Relaxed point defects in YMgCu4 (F-43m)

Each is one defect in a periodic cell, named by the atoms that it adds and removes. Nearby atoms may have rearranged, and its site needn't be the most stable one. Unless it was free, the lattice is the bulk crystal's, which may come from another functional.

One Y vacancy (Cu32Mg8Y7), relaxed in r2SCAN:
47
Lattice="7.169 0 -7.169 -7.169 -7.169 0 0 7.169 -7.169" pbc="T T T"
Y 3.585 3.585 -14.255
Mg 1.504 1.504 -12.834
Mg 5.665 5.665 -12.834
Cu 0.911 -0.911 -11.612
Cu -0.911 0.911 -11.612
Cu 4.463 2.706 -11.632
Cu 2.706 4.463 -11.632
Y 3.585 0.083 -10.754
Y 0.083 3.585 -10.754
Y 7.086 3.585 -10.754
Y 3.585 7.086 -10.754
Cu -0.888 -0.888 -9.874
Cu 0.888 0.888 -9.874
Cu 2.706 2.706 -9.875
Cu 4.463 4.463 -9.875
Mg 1.81 -1.81 -8.979
Mg -1.81 1.81 -8.979
Mg 5.665 1.504 -8.673
Mg 1.504 5.665 -8.673
Cu 0.911 -4.443 -8.08
Cu -0.888 -2.705 -8.057
Cu -2.705 -0.888 -8.057
Cu 4.443 -0.911 -8.08
Cu -4.443 0.911 -8.08
Cu 2.705 0.888 -8.057
Cu 0.888 2.705 -8.057
Cu -0.911 4.443 -8.08
Y 3.585 3.585 -7.252
Y 0 0 -7.169
Cu -0.911 -4.443 -6.258
Cu 0.888 -2.705 -6.281
Cu -4.443 -0.911 -6.258
Cu 2.705 -0.888 -6.281
Cu -2.705 0.888 -6.281
Cu 4.443 0.911 -6.258
Cu -0.888 2.705 -6.281
Cu 0.911 4.443 -6.258
Mg -1.81 -1.81 -5.359
Mg 1.81 1.81 -5.359
Cu -2.7 -4.469 -4.469
Cu -4.469 -2.7 -4.469
Cu 0.888 -0.888 -4.464
Cu -0.888 0.888 -4.464
Cu -4.469 -4.469 -2.7
Cu -2.7 -2.7 -2.7
Cu -0.911 -0.911 -2.726
Cu 0.911 0.911 -2.726

One Mg vacancy (Cu32Mg7Y8), relaxed in r2SCAN:
47
Lattice="7.169 0 -7.169 -7.169 -7.169 0 0 7.169 -7.169" pbc="T T T"
Y 0.11 0.11 -14.228
Y 3.474 3.474 -14.228
Mg 5.377 5.377 -12.608
Cu 0.856 -0.933 -11.609
Cu -0.933 0.856 -11.609
Cu 4.518 2.729 -11.609
Cu 2.729 4.518 -11.609
Y 3.474 0.11 -10.864
Y 0.11 3.474 -10.864
Cu -0.891 -0.891 -9.863
Cu 4.475 4.475 -9.863
Cu 0.856 0.856 -9.82
Cu 2.729 2.729 -9.82
Mg 1.855 -1.792 -8.961
Mg 5.377 1.73 -8.961
Mg -1.792 1.855 -8.961
Mg 1.73 5.377 -8.961
Cu 0.856 -4.44 -8.103
Cu -0.891 -2.694 -8.06
Cu -2.694 -0.891 -8.06
Cu 4.48 -0.895 -8.064
Cu -4.44 0.856 -8.103
Cu 2.705 0.88 -8.065
Cu 0.88 2.705 -8.065
Cu -0.895 4.48 -8.064
Y 0.001 0.001 -7.168
Y 3.584 3.584 -7.168
Cu -0.933 -4.44 -6.313
Cu 0.856 -2.651 -6.313
Cu -4.44 -0.933 -6.313
Cu 2.705 -0.896 -6.289
Cu -2.651 0.856 -6.313
Cu 4.48 0.88 -6.289
Cu -0.896 2.705 -6.289
Cu 0.88 4.48 -6.289
Mg 1.792 1.792 -5.377
Mg -1.792 -1.792 -5.314
Cu -2.689 -4.464 -4.464
Cu -4.464 -2.689 -4.464
Cu 0.88 -0.896 -4.464
Cu -0.896 0.88 -4.464
Y 3.584 0.001 -3.585
Y 0.001 3.584 -3.585
Cu -4.464 -4.464 -2.689
Cu -2.689 -2.689 -2.689
Cu -0.895 -0.895 -2.689
Cu 0.88 0.88 -2.689

One Cu vacancy (Cu31Mg8Y8), relaxed in r2SCAN:
47
Lattice="7.169 0 -7.169 -7.169 -7.169 0 0 7.169 -7.169" pbc="T T T"
Y 0.003 0.003 -14.335
Mg 5.375 5.375 -12.601
Mg 1.79 1.79 -12.548
Cu 0.87 -0.893 -11.636
Cu -0.893 0.87 -11.636
Cu 4.454 2.709 -11.629
Cu 2.709 4.454 -11.629
Y 7.132 3.601 -10.737
Y 3.601 7.132 -10.737
Cu 0.898 0.898 -9.868
Cu 2.709 2.709 -9.884
Cu -0.857 -0.857 -9.826
Mg 1.794 -1.794 -8.963
Mg 5.375 1.737 -8.963
Mg -1.794 1.794 -8.963
Mg 1.737 5.375 -8.963
Cu 0.87 -4.467 -8.063
Cu 4.469 -0.892 -8.061
Cu -4.467 0.87 -8.063
Cu 2.715 0.898 -8.059
Cu 0.898 2.715 -8.059
Cu -0.892 4.469 -8.061
Cu -0.857 -2.657 -8.026
Cu -2.657 -0.857 -8.026
Y 3.601 3.601 -7.206
Y 0.022 0.022 -7.147
Cu -0.893 -4.467 -6.299
Cu 0.898 -2.699 -6.271
Cu -4.467 -0.893 -6.299
Cu 2.715 -0.89 -6.271
Cu -2.699 0.898 -6.271
Cu 4.468 0.889 -6.28
Cu -0.89 2.715 -6.271
Cu 0.889 4.468 -6.28
Mg -1.794 -1.794 -5.375
Mg 1.811 1.811 -5.358
Cu -2.706 -4.479 -4.479
Cu -4.479 -2.706 -4.479
Cu 0.898 -0.89 -4.454
Cu -0.89 0.898 -4.454
Y -0.005 -3.592 -3.592
Y -3.592 -0.005 -3.592
Cu -4.479 -4.479 -2.706
Cu -2.706 -2.706 -2.706
Cu -0.892 -0.892 -2.7
Cu 0.889 0.889 -2.701
Y -3.592 -3.592 -0.005
